Relaxed structures from a DFT study of interstitial O at the asymmetric 33.6° grain boundary (-2 -13 5)/(-3 -3 2) (Σ33) in bcc Mo

They can include metastable forms and reference structures, such as a clean host or a free molecule. Learned potentials proposed many of the starting structures, and made any amorphous part.

The boundary with its guests taken out again (Mo280), relaxed in r2SCAN:
280
Lattice="10.4499 0 0.0062 0 13.3676 0.0024 4.3978 5.5146 31.8247" pbc="T T T"
Mo 2.848 9.286 0.103
Mo 8.073 9.286 0.103
Mo 3.328 1.112 0.344
Mo 8.553 1.112 0.344
Mo 3.799 6.314 0.564
Mo 9.024 6.314 0.564
Mo 4.272 11.513 0.778
Mo 9.497 11.513 0.778
Mo 4.752 3.34 1.018
Mo 9.977 3.34 1.018
Mo 5.226 8.541 1.22
Mo 10.45 8.541 1.22
Mo 0.476 0.372 1.459
Mo 5.701 0.372 1.459
Mo 0.954 5.566 1.682
Mo 6.179 5.566 1.682
Mo 1.421 10.773 1.907
Mo 6.646 10.773 1.907
Mo 1.902 2.601 2.141
Mo 7.127 2.601 2.141
Mo 2.376 7.795 2.339
Mo 7.601 7.795 2.339
Mo 2.852 13.001 2.58
Mo 8.076 13.001 2.58
Mo 3.334 4.822 2.803
Mo 8.559 4.822 2.802
Mo 3.79 10.028 3.009
Mo 9.015 10.028 3.009
Mo 4.277 1.861 3.273
Mo 9.502 1.861 3.273
Mo 4.747 7.049 3.464
Mo 9.972 7.049 3.464
Mo 5.215 12.252 3.688
Mo 10.44 12.252 3.688
Mo 5.718 4.082 3.944
Mo 10.943 4.082 3.944
Mo 0.941 9.276 4.12
Mo 6.166 9.276 4.12
Mo 1.423 1.117 4.363
Mo 6.648 1.117 4.363
Mo 1.894 6.289 4.573
Mo 7.119 6.289 4.573
Mo 2.359 11.513 4.833
Mo 7.584 11.514 4.833
Mo 2.87 3.36 5.06
Mo 8.095 3.36 5.06
Mo 3.318 8.538 5.231
Mo 8.543 8.538 5.231
Mo 3.803 13.74 5.499
Mo 9.028 13.74 5.499
Mo 4.279 5.537 5.692
Mo 9.504 5.537 5.692
Mo 4.688 10.737 5.894
Mo 9.913 10.737 5.894
Mo 5.232 2.634 6.208
Mo 10.457 2.634 6.208
Mo 5.689 7.813 6.35
Mo 10.914 7.813 6.35
Mo 0.927 12.995 6.558
Mo 6.152 12.995 6.558
Mo 1.474 4.795 6.897
Mo 6.699 4.795 6.897
Mo 1.867 9.955 7.014
Mo 7.092 9.955 7.014
Mo 2.401 1.96 7.219
Mo 7.626 1.96 7.219
Mo 2.846 7.074 7.363
Mo 8.071 7.074 7.363
Mo 3.204 12.387 7.78
Mo 8.429 12.387 7.78
Mo 3.85 4.053 8.184
Mo 9.075 4.053 8.184
Mo 4.189 9.104 8.248
Mo 9.414 9.104 8.248
Mo 5.279 6.302 8.428
Mo 10.504 6.302 8.428
Mo 5.053 14.414 8.38
Mo 10.278 14.414 8.381
Mo 5.453 11.39 8.585
Mo 10.678 11.389 8.585
Mo 2.583 6.033 9.637
Mo 7.808 6.032 9.637
Mo 2.709 10.654 9.714
Mo 7.934 10.654 9.714
Mo 2.647 15.012 9.686
Mo 7.871 15.012 9.686
Mo 6.407 3.806 9.97
Mo 11.632 3.806 9.97
Mo 6.543 8.409 9.973
Mo 11.768 8.409 9.974
Mo 6.599 12.861 10.337
Mo 11.824 12.861 10.337
Mo 5.008 6.071 10.928
Mo 10.232 6.071 10.928
Mo 5.063 15.059 10.939
Mo 10.288 15.059 10.939
Mo 5.09 10.514 10.987
Mo 10.315 10.514 10.987
Mo 3.596 3.854 11.497
Mo 8.82 3.854 11.497
Mo 3.639 8.303 11.467
Mo 8.864 8.303 11.467
Mo 3.713 12.806 11.525
Mo 8.937 12.806 11.526
Mo 2.165 6.102 12.203
Mo 7.39 6.102 12.203
Mo 2.231 10.551 12.282
Mo 7.456 10.551 12.282
Mo 2.208 15.045 12.261
Mo 7.433 15.045 12.261
Mo 6.012 8.311 12.846
Mo 11.237 8.311 12.846
Mo 6.001 3.885 12.863
Mo 11.226 3.885 12.863
Mo 6.032 12.796 12.926
Mo 11.257 12.796 12.926
Mo 4.559 6.093 13.544
Mo 9.784 6.093 13.544
Mo 4.59 10.547 13.585
Mo 9.815 10.547 13.585
Mo 4.577 15.03 13.572
Mo 9.802 15.03 13.572
Mo 3.154 3.884 14.214
Mo 8.379 3.884 14.214
Mo 3.16 8.316 14.203
Mo 8.385 8.316 14.203
Mo 3.18 12.796 14.238
Mo 8.405 12.796 14.239
Mo 6.943 6.101 14.884
Mo 12.168 6.101 14.884
Mo 6.965 10.55 14.909
Mo 12.19 10.55 14.909
Mo 6.959 15.019 14.917
Mo 12.184 15.019 14.917
Mo 5.535 3.872 15.562
Mo 10.76 3.872 15.562
Mo 5.532 8.325 15.56
Mo 10.757 8.325 15.56
Mo 5.551 12.786 15.588
Mo 10.776 12.786 15.588
Mo 4.09 6.102 16.233
Mo 9.315 6.102 16.233
Mo 4.11 10.563 16.261
Mo 9.335 10.563 16.261
Mo 4.107 15.016 16.259
Mo 9.332 15.016 16.259
Mo 2.683 3.869 16.904
Mo 7.908 3.869 16.904
Mo 2.677 8.338 16.912
Mo 7.901 8.338 16.912
Mo 2.698 12.787 16.937
Mo 7.923 12.787 16.937
Mo 6.461 6.092 17.583
Mo 11.686 6.092 17.583
Mo 6.481 10.571 17.618
Mo 11.706 10.572 17.618
Mo 6.488 15.004 17.607
Mo 11.712 15.004 17.607
Mo 5.065 3.858 18.249
Mo 10.289 3.858 18.249
Mo 5.051 8.34 18.236
Mo 10.276 8.34 18.236
Mo 5.083 12.795 18.277
Mo 10.308 12.795 18.277
Mo 3.61 6.092 18.895
Mo 8.835 6.092 18.895
Mo 3.629 10.577 18.975
Mo 8.854 10.577 18.975
Mo 3.641 15.003 18.958
Mo 8.866 15.003 18.958
Mo 7.411 8.337 19.539
Mo 12.636 8.337 19.539
Mo 7.434 3.843 19.56
Mo 12.658 3.843 19.56
Mo 7.477 12.786 19.618
Mo 12.702 12.786 19.618
Mo 5.929 6.082 20.296
Mo 11.154 6.082 20.296
Mo 6.046 15.034 20.324
Mo 11.271 15.034 20.324
Mo 6.003 10.585 20.354
Mo 11.228 10.585 20.354
Mo 4.552 8.374 20.834
Mo 9.777 8.374 20.834
Mo 4.579 3.828 20.882
Mo 9.804 3.828 20.882
Mo 4.634 12.817 20.893
Mo 9.859 12.817 20.893
Mo 3.043 6.027 21.484
Mo 8.267 6.027 21.484
Mo 3.099 10.479 21.847
Mo 8.324 10.479 21.848
Mo 3.235 15.082 21.851
Mo 8.46 15.082 21.851
Mo 6.995 3.876 22.135
Mo 12.22 3.875 22.135
Mo 6.933 8.234 22.107
Mo 12.158 8.234 22.107
Mo 7.059 12.855 22.184
Mo 12.284 12.855 22.184
Mo 4.189 7.498 23.236
Mo 9.414 7.498 23.236
Mo 4.588 4.474 23.44
Mo 9.813 4.474 23.441
Mo 4.363 12.586 23.393
Mo 9.588 12.586 23.393
Mo 5.453 9.784 23.574
Mo 10.678 9.784 23.573
Mo 5.792 14.835 23.637
Mo 11.017 14.835 23.637
Mo 6.437 6.501 24.041
Mo 11.662 6.501 24.041
Mo 6.795 11.814 24.458
Mo 12.02 11.814 24.458
Mo 7.241 16.928 24.602
Mo 12.466 16.928 24.602
Mo 7.775 8.932 24.807
Mo 13 8.932 24.807
Mo 8.167 14.093 24.924
Mo 13.392 14.093 24.924
Mo 3.49 5.893 25.257
Mo 8.715 5.893 25.263
Mo 3.953 11.075 25.471
Mo 9.178 11.075 25.471
Mo 4.409 16.254 25.613
Mo 9.634 16.254 25.613
Mo 4.954 8.151 25.927
Mo 10.179 8.15 25.927
Mo 5.363 13.351 26.129
Mo 10.588 13.351 26.129
Mo 5.839 5.148 26.322
Mo 11.064 5.148 26.322
Mo 6.323 10.35 26.59
Mo 11.548 10.35 26.59
Mo 6.772 15.528 26.761
Mo 11.997 15.528 26.761
Mo 7.283 7.374 26.988
Mo 12.507 7.374 26.988
Mo 7.748 12.599 27.248
Mo 12.973 12.599 27.248
Mo 8.218 17.771 27.458
Mo 13.443 17.771 27.458
Mo 8.701 9.612 27.701
Mo 13.926 9.612 27.701
Mo 3.924 14.806 27.877
Mo 9.149 14.806 27.877
Mo 4.427 6.636 28.133
Mo 9.652 6.636 28.133
Mo 4.895 11.839 28.357
Mo 10.119 11.839 28.357
Mo 5.365 17.027 28.548
Mo 10.59 17.026 28.548
Mo 5.852 8.86 28.813
Mo 11.077 8.86 28.813
Mo 6.308 14.066 29.019
Mo 11.533 14.066 29.019
Mo 6.79 5.887 29.241
Mo 12.015 5.887 29.241
Mo 7.266 11.093 29.482
Mo 12.491 11.093 29.482
Mo 7.739 16.287 29.68
Mo 12.964 16.287 29.68
Mo 8.221 8.115 29.914
Mo 13.446 8.115 29.914
Mo 8.688 13.322 30.139
Mo 13.913 13.322 30.139
Mo 9.166 18.515 30.362
Mo 14.39 18.515 30.362
Mo 4.416 10.347 30.601
Mo 9.641 10.347 30.601
Mo 4.889 15.548 30.804
Mo 10.114 15.548 30.804
Mo 5.37 7.375 31.043
Mo 10.595 7.375 31.043
Mo 5.843 12.574 31.257
Mo 11.068 12.574 31.257
Mo 6.314 17.776 31.477
Mo 11.538 17.776 31.477
Mo 6.793 9.602 31.718
Mo 12.018 9.602 31.718
